Relaxed structures: Fm-3m KBr(110) on R-3m RbLaO2(0001)

5 cells of KBr(110) on 12 of RbLaO2(0001), with [1-11] along [11-20]; the film is strained by −1.5% and −3.5% in the plane and +1.9% along its normal. The learned potential PET-MAD placed the film on the substrate, for up to three pairs of terminations. DFT then relaxed up to 6 Å on each side of the interface, with the rest of the substrate held and the rest of the film rigid, and the same atoms of each slab alone.

The interface (40 Br, 40 K, 36 La, 72 O and 36 Rb atoms), relaxed in r2SCAN+rVV10:
224
Lattice="5.5835 -9.671 0 13.0283 3.2237 0 0 0 51.84" pbc="T T F"
Rb 7.249 -6.561 6.775
Rb 14.694 -6.561 6.775
Rb 5.388 -3.338 6.775
Rb 12.832 -3.338 6.775
Rb 3.526 -0.114 6.775
Rb 10.971 -0.114 6.775
O 9.189 -7.588 8.543
O 7.327 -4.365 8.543
O 14.772 -4.365 8.543
O 5.466 -1.141 8.543
O 12.911 -1.141 8.543
O 11.05 2.083 8.543
O 5.636 -7.491 8.735
O 13.081 -7.491 8.735
O 3.775 -4.267 8.735
O 11.219 -4.267 8.735
O 1.913 -1.044 8.735
O 9.358 -1.044 8.735
La 9.304 -5.37 9.669
La 16.748 -5.37 9.669
La 7.443 -2.147 9.669
La 14.887 -2.147 9.669
La 5.581 1.077 9.669
La 13.026 1.077 9.669
La 7.425 -8.604 9.902
La 5.564 -5.38 9.902
La 13.009 -5.381 9.902
La 3.703 -2.157 9.902
La 11.147 -2.157 9.902
La 9.286 1.067 9.902
O 11.1 -6.487 10.962
O 7.484 -6.423 11.044
O 14.929 -6.423 11.044
O 9.239 -3.263 10.962
O 16.684 -3.263 10.962
O 5.623 -3.199 11.044
O 13.068 -3.199 11.044
O 3.762 0.024 11.044
O 7.378 -0.04 10.962
O 11.207 0.024 11.044
O 14.823 -0.04 10.962
O 12.962 3.184 10.962
Rb 5.583 -7.522 13.015
Rb 9.306 -7.522 13.015
Rb 13.028 -7.522 13.015
Rb 3.722 -4.298 13.015
Rb 7.445 -4.298 13.015
Rb 11.167 -4.298 13.015
Rb 14.889 -4.298 13.015
Rb 1.861 -1.075 13.015
Rb 5.583 -1.075 13.015
Rb 9.306 -1.075 13.015
Rb 13.028 -1.075 13.015
Rb 11.167 2.149 13.015
O 7.445 -8.596 15.069
O 5.583 -5.373 15.069
O 9.306 -5.373 15.069
O 13.028 -5.373 15.069
O 16.751 -5.373 15.069
O 3.722 -2.149 15.069
O 7.445 -2.149 15.069
O 11.167 -2.149 15.069
O 14.889 -2.149 15.069
O 5.583 1.075 15.069
O 9.306 1.075 15.069
O 13.028 1.075 15.069
La 3.722 -6.447 16.26
La 7.445 -6.447 16.26
La 11.167 -6.447 16.26
La 14.889 -6.447 16.26
La 1.861 -3.224 16.26
La 5.583 -3.224 16.26
La 9.306 -3.224 16.26
La 13.028 -3.224 16.26
La 0 0 16.26
La 3.722 0 16.26
La 7.445 0 16.26
La 11.167 0 16.26
O 5.583 -7.522 17.452
O 9.306 -7.522 17.452
O 13.028 -7.522 17.452
O 3.722 -4.298 17.452
O 7.445 -4.298 17.452
O 11.167 -4.298 17.452
O 14.889 -4.298 17.452
O 1.861 -1.075 17.452
O 5.583 -1.075 17.452
O 9.306 -1.075 17.452
O 13.028 -1.075 17.452
O 11.167 2.149 17.452
Rb 7.445 -8.596 19.505
Rb 5.583 -5.373 19.505
Rb 9.306 -5.373 19.505
Rb 13.028 -5.373 19.505
Rb 16.751 -5.373 19.505
Rb 3.722 -2.149 19.505
Rb 7.445 -2.149 19.505
Rb 11.167 -2.149 19.505
Rb 14.889 -2.149 19.505
Rb 5.583 1.075 19.505
Rb 9.306 1.075 19.505
Rb 13.028 1.075 19.505
O 7.402 -6.467 21.489
O 14.851 -6.48 21.501
O 5.523 -3.248 21.532
O 12.976 -3.24 21.504
O 3.678 -0.047 21.529
O 11.114 -0.039 21.536
O 3.774 -6.386 21.579
O 11.236 -6.402 21.567
O 1.923 -3.196 21.627
O 9.355 -3.172 21.602
O 0.084 0.02 21.591
O 7.521 0.007 21.62
La 9.326 -7.519 22.589
La 7.443 -4.282 22.641
La 14.892 -4.284 22.609
La 11.194 2.145 22.613
La 5.598 -1.078 22.667
La 13.036 -1.067 22.663
La 5.584 -7.525 22.828
La 11.141 -4.314 22.814
La 13.043 -7.52 22.877
La 3.693 -4.315 22.857
La 1.866 -1.074 22.92
La 9.288 -1.084 22.9
O 16.715 -5.396 23.745
O 9.241 -5.423 23.784
O 5.547 1.064 23.777
O 7.357 -2.208 23.917
O 14.796 -2.215 23.867
O 12.963 1.046 23.865
O 7.589 -8.508 24.038
O 5.697 -5.34 23.97
O 13.16 -5.318 23.995
O 3.818 -2.071 24.046
O 11.256 -2.102 23.993
O 9.434 1.171 24.051
Rb 7.623 -6.337 25.628
Rb 15.287 -6.215 25.663
Rb 5.51 -3.284 25.741
Rb 12.961 -3.248 25.664
Rb 4.11 0.282 25.749
Rb 11.316 0.091 25.751
K 8.086 -1.823 28.325
K 1.507 -1.276 28.275
K 13.684 -7.121 28.639
Br 10.584 -6.756 28.561
Br 4.535 -6.005 28.583
Br 11.281 -2.145 28.627
Br 11.325 2.284 28.61
K 14.48 -2.434 28.697
Br 4.802 -1.534 28.657
K 7.556 -6.39 28.989
Br 7.35 -8.789 30.902
K 17.24 -5.108 30.861
Br 14.084 -4.787 30.858
K 10.934 -4.438 30.859
Br 7.796 -3.987 30.906
K 4.614 -3.767 30.919
Br 14.477 -0.176 30.873
K 11.297 0.075 30.934
Br 8.117 0.326 30.872
K 4.949 0.689 30.921
K 13.901 -7.025 33.276
Br 10.737 -6.703 33.276
K 7.573 -6.38 33.276
Br 4.409 -6.058 33.276
K 14.273 -2.512 33.276
Br 11.109 -2.19 33.276
K 7.945 -1.867 33.276
Br 4.781 -1.545 33.276
K 1.617 -1.222 33.276
Br 11.481 2.324 33.276
Br 7.387 -8.637 35.634
K 17.251 -5.091 35.634
Br 14.087 -4.769 35.634
K 10.923 -4.446 35.634
Br 7.759 -4.124 35.634
K 4.595 -3.801 35.634
Br 14.459 -0.255 35.634
K 11.295 0.067 35.634
Br 8.131 0.389 35.634
K 4.967 0.712 35.634
K 13.901 -7.025 37.992
Br 10.737 -6.703 37.992
K 7.573 -6.38 37.992
Br 4.409 -6.058 37.992
K 14.273 -2.512 37.992
Br 11.109 -2.19 37.992
K 7.945 -1.867 37.992
Br 4.781 -1.545 37.992
K 1.617 -1.222 37.992
Br 11.481 2.324 37.992
Br 7.387 -8.637 40.35
K 17.251 -5.091 40.35
Br 14.087 -4.769 40.35
K 10.923 -4.446 40.35
Br 7.759 -4.124 40.35
K 4.595 -3.801 40.35
Br 14.459 -0.255 40.35
K 11.295 0.067 40.35
Br 8.131 0.389 40.35
K 4.967 0.712 40.35
K 13.903 -7.022 42.745
Br 10.742 -6.702 42.709
K 7.574 -6.378 42.745
Br 4.414 -6.057 42.709
K 14.275 -2.509 42.745
Br 11.114 -2.189 42.709
K 7.947 -1.864 42.745
Br 4.786 -1.544 42.709
K 1.619 -1.22 42.745
Br 11.486 2.325 42.709
Br 7.384 -8.63 45.046
K 17.246 -5.092 44.981
Br 14.084 -4.762 45.046
K 10.918 -4.447 44.981
Br 7.756 -4.117 45.046
K 4.59 -3.803 44.981
Br 14.457 -0.249 45.046
K 11.29 0.066 44.981
Br 8.129 0.396 45.046
K 4.962 0.711 44.981

The strained slab of Fm-3m KBr(110) alone (40 Br and 40 K atoms), relaxed in r2SCAN+rVV10:
80
Lattice="5.5835 -9.671 0 13.0283 3.2237 0 0 0 30.24" pbc="T T F"
Br 10.731 -6.691 6.889
Br 4.403 -6.046 6.889
Br 11.104 -2.177 6.889
Br 4.776 -1.533 6.889
Br 11.476 2.336 6.889
K 13.893 -7.016 6.954
K 7.565 -6.371 6.954
K 14.265 -2.503 6.954
K 7.937 -1.858 6.954
K 1.609 -1.213 6.954
Br 7.383 -8.625 9.223
K 17.248 -5.081 9.186
Br 14.083 -4.757 9.223
K 10.92 -4.436 9.186
Br 7.755 -4.112 9.223
K 4.592 -3.792 9.186
Br 14.456 -0.244 9.223
K 11.292 0.077 9.186
Br 8.128 0.401 9.223
K 4.964 0.721 9.186
K 13.899 -7.016 11.582
Br 10.735 -6.694 11.582
K 7.571 -6.371 11.582
Br 4.407 -6.049 11.582
K 14.271 -2.503 11.582
Br 11.107 -2.18 11.582
K 7.943 -1.858 11.582
Br 4.779 -1.536 11.582
K 1.615 -1.213 11.582
Br 11.48 2.333 11.582
Br 7.385 -8.628 13.94
K 17.249 -5.082 13.94
Br 14.085 -4.759 13.94
K 10.921 -4.437 13.94
Br 7.757 -4.115 13.94
K 4.593 -3.792 13.94
Br 14.457 -0.246 13.94
K 11.293 0.076 13.94
Br 8.13 0.399 13.94
K 4.965 0.721 13.94
K 13.899 -7.016 16.297
Br 10.735 -6.694 16.297
K 7.571 -6.371 16.297
Br 4.407 -6.049 16.297
K 14.271 -2.503 16.297
Br 11.107 -2.18 16.297
K 7.943 -1.858 16.297
Br 4.779 -1.536 16.297
K 1.615 -1.213 16.297
Br 11.48 2.333 16.297
Br 7.385 -8.628 18.655
K 17.249 -5.082 18.655
Br 14.085 -4.759 18.655
K 10.921 -4.437 18.655
Br 7.757 -4.115 18.655
K 4.593 -3.792 18.655
Br 14.457 -0.246 18.655
K 11.293 0.076 18.655
Br 8.13 0.399 18.655
K 4.965 0.721 18.655
Br 10.74 -6.693 21.015
Br 4.412 -6.048 21.015
Br 11.112 -2.179 21.015
Br 4.784 -1.535 21.015
Br 11.485 2.334 21.015
K 13.901 -7.013 21.051
K 7.573 -6.368 21.051
K 14.273 -2.5 21.051
K 7.945 -1.855 21.051
K 1.617 -1.21 21.051
K 17.244 -5.083 23.286
K 10.916 -4.438 23.286
K 4.588 -3.793 23.286
K 11.288 0.075 23.286
K 4.96 0.72 23.286
Br 7.383 -8.621 23.351
Br 14.083 -4.753 23.351
Br 7.755 -4.108 23.351
Br 14.455 -0.24 23.351
Br 8.127 0.405 23.351
